Relaxed point defects in BeGeAs2 (Pna21)

Each is one defect in a periodic cell, named by the atoms that it adds and removes. Nearby atoms may have rearranged, and its site needn't be the most stable one. Unless it was free, the lattice is the bulk crystal's, which may come from another functional.

One interstitial H atom (As32Be16Ge16H, charge +1), loosely relaxed in r2SCAN+rVV10:
65
Lattice="-6.5803 -7.578 6.2832 6.5803 -7.578 6.2832 -6.5803 7.578 6.2832" pbc="T T T"
Ge -0.557 -0.946 3.15
As -0.464 -4.623 5.396
As -3.765 0.847 5.395
As -3.892 -2.733 5.6
As -0.601 -1.057 5.584
Be -6.039 -2.886 6.216
Ge -6.01 -6.635 6.283
Ge 0.57 -6.616 6.307
Ge -2.711 -4.734 6.289
Ge 3.841 -4.733 6.277
Be 0.568 -2.839 6.281
Be -2.723 -0.933 6.278
Ge -6.01 0.96 6.292
Ge -2.753 2.845 6.305
Be -6.015 4.739 6.278
As -2.804 -8.395 8.542
As 3.774 -8.397 8.543
As 0.489 -2.932 8.538
As -5.98 -2.731 8.525
As -2.769 -0.789 8.532
As -6.091 4.653 8.531
As -5.945 -6.536 8.717
As 0.606 -6.518 8.739
As -2.666 -4.829 8.724
As 3.854 -4.816 8.709
As -5.952 1.119 8.724
As -2.684 2.763 8.735
Ge -3.848 -10.388 9.434
Ge 2.731 -10.396 9.435
Ge -0.558 -8.524 9.435
Be -3.829 -6.609 9.434
Be 2.727 -6.624 9.425
Be -0.543 -4.72 9.424
Ge -0.528 -0.927 9.437
Be -3.837 0.972 9.432
Be -7.132 2.888 9.424
Be -7.253 -4.931 9.46
Ge -3.718 -2.789 9.467
Ge -7.172 -0.813 9.467
H -6.49 -3.608 9.705
As -0.49 -12.229 11.67
As -3.753 -6.726 11.683
As -7.068 -4.651 11.714
As -0.471 -4.625 11.677
As -3.77 0.842 11.681
As -10.339 0.85 11.68
As -3.893 -10.304 11.867
As -0.601 -8.627 11.88
As -10.471 -2.722 11.877
As -3.884 -2.726 11.887
As -0.601 -1.054 11.868
As -7.184 -1.04 11.883
Be -2.723 -8.518 12.559
Ge -5.997 -6.651 12.586
Ge -2.714 -4.731 12.588
Be -6.016 -2.839 12.554
Be -9.308 -0.932 12.572
Be -2.721 -0.93 12.573
As -2.817 -8.393 14.812
As -6.095 -2.936 14.816
As -5.955 -6.504 15.014
As -2.674 -4.817 15.022
Ge -3.85 -10.383 15.729
Be -3.837 -6.603 15.71
Be -7.134 -4.72 15.694

One interstitial H atom (As32Be16Ge16H, charge -1), relaxed in r2SCAN+rVV10:
65
Lattice="-6.5803 -7.578 6.2832 6.5803 -7.578 6.2832 -6.5803 7.578 6.2832" pbc="T T T"
Ge -0.565 -0.99 3.136
As -0.507 -4.639 5.39
As -3.786 0.824 5.391
As -3.915 -2.753 5.586
As -0.633 -1.062 5.578
Ge -6.055 -6.637 6.284
Ge 0.53 -6.632 6.307
Ge -2.745 -4.776 6.297
Ge 3.821 -4.743 6.291
Be 0.537 -2.853 6.278
Be -6.045 -2.848 6.263
Be -2.758 -0.955 6.279
Ge -6.045 0.934 6.281
Ge -2.746 2.809 6.316
Be -6.054 4.725 6.297
H -1.879 -6.762 7.731
As -2.696 -8.106 8.354
As 3.762 -8.43 8.536
As -6.112 -2.945 8.522
As 0.444 -2.949 8.535
As -2.844 -0.798 8.532
As -6.088 4.611 8.547
As -6.025 -6.531 8.719
As 0.672 -6.508 8.738
As -2.693 -4.834 8.717
As 3.893 -4.827 8.727
As -6 1.047 8.717
As -2.716 2.706 8.746
Ge 2.695 -10.418 9.429
Ge -3.764 -10.317 9.374
Ge -0.549 -8.491 9.413
Be -3.913 -6.573 9.428
Be 2.772 -6.63 9.425
Be -0.561 -4.751 9.417
Be -7.158 -4.719 9.414
Ge -3.855 -2.81 9.411
Ge -7.155 -0.959 9.41
Ge -0.596 -0.944 9.43
Be -3.879 0.947 9.433
Be -7.161 2.845 9.409
As -10.395 0.839 11.642
As -0.509 -12.217 11.67
As -3.798 -6.759 11.671
As -7.087 -4.635 11.673
As -0.501 -4.639 11.672
As -3.795 0.829 11.684
As -7.196 -1.064 11.837
As -3.932 -10.352 11.851
As -0.644 -8.641 11.852
As -10.505 -2.768 11.877
As -3.924 -2.744 11.86
As -0.637 -1.066 11.867
Be -9.332 -0.955 12.462
Be -2.775 -8.563 12.556
Ge -6.048 -6.635 12.563
Ge -2.755 -4.751 12.56
Be -6.044 -2.852 12.559
Be -2.761 -0.958 12.565
As -2.836 -8.42 14.813
As -6.143 -2.954 14.819
As -5.992 -6.53 15
As -2.709 -4.842 14.998
Ge -3.881 -10.42 15.716
Be -3.872 -6.627 15.677
Be -7.175 -4.756 15.694
